Relaxed surfaces of Mo2TeSe3 (Pbcm)

Miller indices refer to the conventional cell with roughly a = 5.8 Å, b = 13.4 Å, c = 6.7 Å. A slab's termination, or an adsorbate's site, needn't be the most stable one. Unless it was free, the lattice is the bulk crystal's, which may come from another functional.

A (010) slab (8 Mo, 12 Se and 4 Te atoms), relaxed in r2SCAN+rVV10:
24
Lattice="5.8182 0 0 0 6.7164 0 0 0 25.0961" pbc="T T F"
Te 0.953 5.037 7.28
Se 3.868 0.018 7.519
Se 3.868 3.341 7.519
Se 0.944 1.679 7.566
Mo 1.946 0 9.162
Mo 4.808 1.679 9.18
Mo 1.946 3.358 9.162
Mo 4.81 5.037 9.154
Se 3.864 3.372 10.814
Se 0.952 5.037 10.764
Se 3.864 6.702 10.814
Te 0.954 1.679 11.047
Te 4.865 5.037 14.049
Se 1.955 0.014 14.282
Se 4.866 1.679 14.332
Se 1.955 3.344 14.282
Mo 3.872 0 15.934
Mo 1.009 1.679 15.942
Mo 3.872 3.359 15.934
Mo 1.01 5.037 15.916
Se 4.874 5.037 17.53
Se 1.95 3.376 17.577
Se 1.95 6.699 17.577
Te 4.866 1.679 17.816
